Relaxed structures: Ru on Si(110)

The contact is strained to fit the semiconductor's face, in one or more orientations, and the learned potential PET-MAD chose the terminations. DFT then relaxed each cell, with the semiconductor's middle held.

A periodic cell with two interfaces (Ru84Si121), relaxed in r2SCAN:
205
Lattice="3.8464 5.4397 0 -11.5393 5.4397 0 4.2378 -0.8933 42.2197" pbc="T T T"
Si -5.77 2.72 0
Si -1.923 2.72 0
Si 1.923 2.72 0
Si -7.693 4.08 0
Si -3.846 4.08 0
Si 0 4.08 0
Si -5.77 8.159 0
Si -7.693 9.519 0
Si -1.923 1.36 1.923
Si -7.693 5.44 1.923
Si -3.846 5.44 1.923
Si 0 5.44 1.923
Si 3.846 5.44 1.923
Si -9.616 6.8 1.923
Si -5.77 6.8 1.923
Si -1.923 6.8 1.923
Si -1.923 2.72 3.846
Si 1.923 2.72 3.846
Si -7.693 4.08 3.846
Si -3.846 4.08 3.846
Si 0 4.08 3.846
Si -5.77 8.159 3.846
Si -1.923 8.159 3.846
Si -7.693 9.519 3.846
Si 3.851 5.445 5.742
Si -0.016 5.47 5.738
Si -9.607 6.778 5.705
Si -1.928 1.376 5.78
Si -7.683 5.421 5.771
Si -3.857 5.421 5.815
Si -5.762 6.798 5.826
Si -1.942 6.813 5.808
Si 1.92 2.78 7.522
Si -0.022 4.108 7.632
Si -7.649 9.485 7.616
Si -1.954 2.764 7.692
Si -7.694 4.027 7.676
Si -3.876 4.119 7.812
Si -5.755 8.094 7.832
Si -1.92 8.142 7.782
Si 1.941 1.395 9.353
Si 3.874 5.475 9.436
Si -7.69 5.466 9.506
Si -0.019 5.494 9.529
Si -1.901 1.369 9.57
Si -1.99 6.754 9.745
Si -3.875 5.295 9.889
Si -5.748 6.754 9.882
Si 2.011 2.909 11.111
Si -0.02 4.062 11.355
Si 3.768 4.434 11.499
Si -7.954 4.52 11.603
Si -1.512 2.247 11.734
Si -1.845 7.899 11.861
Si -5.912 7.426 12.283
Si 1.742 1.236 12.614
Si -3.51 3.001 12.751
Si 1.083 5.256 13.047
Ru -6.02 9.757 13.123
Ru -3.698 8.306 13.213
Ru 3.287 6.036 13.261
Ru -7.445 5.799 13.493
Si -2.955 6.034 13.678
Ru -0.853 4.868 14.542
Ru -1.355 7.517 14.484
Si -7.124 7.844 14.586
Si -0.294 2.499 14.725
Si -5.957 4.351 14.708
Ru -5.066 6.548 14.747
Ru -3.48 4.084 14.827
Ru 1.995 1.337 14.895
Ru 1.085 6.832 14.881
Ru 1.667 4.169 15.036
Si 4.124 4.756 15.041
Si -4.774 9.549 15.251
Ru -2.339 5.919 16.449
Ru -7.471 5.866 16.492
Ru -2.976 8.474 16.528
Ru 3.391 3.073 16.634
Ru -1.698 3.244 16.564
Ru 2.761 5.944 16.667
Ru -4.245 2.451 16.895
Ru 0.176 5.205 16.884
Ru -5.574 7.838 16.923
Ru 0.846 2.449 16.984
Ru -4.917 5.127 16.974
Ru 5.322 5.148 17.029
Ru 2.66 1.495 18.624
Ru -3.141 4.196 18.599
Ru 1.993 4.251 18.595
Ru -3.787 6.932 18.587
Ru 1.323 6.931 18.602
Ru -4.406 9.631 18.568
Ru -5.739 3.473 18.907
Ru 4.543 3.472 18.945
Ru -6.376 6.189 18.915
Ru -1.282 6.203 18.896
Ru 0.033 0.791 18.992
Ru -0.611 3.508 18.959
Ru 1.83 -0.196 20.615
Ru -3.953 2.54 20.595
Ru 1.196 2.557 20.621
Ru -4.586 5.26 20.599
Ru 0.53 5.286 20.61
Ru -5.231 7.963 20.602
Ru -7.169 4.53 20.939
Ru -1.395 1.828 20.959
Ru -2.06 4.546 20.95
Ru 3.067 4.542 20.961
Ru -7.83 7.243 20.971
Ru -2.69 7.251 20.954
Ru 0.386 0.862 22.633
Ru -5.391 3.605 22.622
Ru -0.284 3.602 22.626
Ru 4.867 3.603 22.625
Ru -6.039 6.308 22.618
Ru -0.902 6.318 22.644
Ru -2.868 2.878 22.959
Ru 2.264 2.879 22.986
Ru -8.623 5.58 22.954
Ru -3.498 5.594 22.951
Ru 1.618 5.571 22.974
Ru -4.147 8.309 22.954
Ru -1.103 1.889 24.613
Ru 4.022 1.87 24.608
Ru -6.862 4.614 24.61
Ru 3.396 4.635 24.621
Ru -1.713 4.672 24.615
Ru -2.391 7.349 24.611
Ru 1.468 1.233 25.011
Ru -4.324 3.931 24.994
Ru 0.833 3.91 24.999
Ru -4.927 6.616 24.985
Ru 0.159 6.656 25.013
Ru -5.584 9.348 24.999
Ru -2.453 3.035 26.555
Ru -8.249 5.662 26.677
Ru 1.991 5.682 26.677
Ru -3.805 8.423 26.657
Ru 2.633 2.989 26.776
Ru -3.144 5.771 26.812
Ru -6.383 7.729 26.867
Ru 0.049 2.236 27.028
Ru -5.708 4.979 26.98
Ru -0.598 4.99 27.029
Ru 4.561 4.972 26.981
Ru -1.224 7.727 26.984
Si 0.631 6.902 28.167
Si 1.966 1.186 28.331
Si -3.989 4.033 28.344
Si 1.057 3.963 28.347
Si -4.818 6.792 28.324
Si -7.351 4.363 28.527
Si 4.14 3.422 28.615
Si 3.219 6.038 28.672
Si -1.837 5.883 28.833
Ru -1.663 3.267 29.075
Si -3.549 3.332 30.577
Si 0.478 3.394 30.611
Si -5.245 7.254 30.646
Si -1.195 1.64 30.662
Si 2.189 1.729 30.659
Si -1.586 7.322 30.686
Si -3.467 8.783 30.689
Si 4.215 2.942 30.84
Si 2.256 0.406 32.587
Si -3.438 4.529 32.602
Si 4.206 4.476 32.626
Si -7.273 4.627 32.621
Si 0.374 4.642 32.587
Si -5.309 5.924 32.59
Si -1.57 5.961 32.609
Si 2.335 5.919 32.655
Si 2.28 1.808 34.497
Si -1.512 1.863 34.545
Si 4.222 3.146 34.544
Si -3.454 3.183 34.525
Si 0.401 3.231 34.497
Si -5.355 7.286 34.511
Si -1.543 7.28 34.543
Si -3.445 8.668 34.524
Si 2.3 0.467 36.441
Si -3.454 4.545 36.447
Si 0.396 4.557 36.445
Si -5.369 5.92 36.439
Si 4.232 4.532 36.451
Si -7.3 4.563 36.454
Si -1.533 5.911 36.454
Si 2.325 5.913 36.45
Si -1.532 1.827 38.373
Si 2.315 1.827 38.373
Si -3.455 3.187 38.373
Si 0.391 3.187 38.373
Si 4.238 3.187 38.373
Si -5.378 7.266 38.373
Si -1.532 7.266 38.373
Si -3.455 8.626 38.373
Si 2.315 0.467 40.296
Si -7.301 4.546 40.296
Si -3.455 4.546 40.296
Si 0.391 4.546 40.296
Si 4.238 4.546 40.296
Si -5.378 5.906 40.296
Si -1.532 5.906 40.296
Si 2.315 5.906 40.296
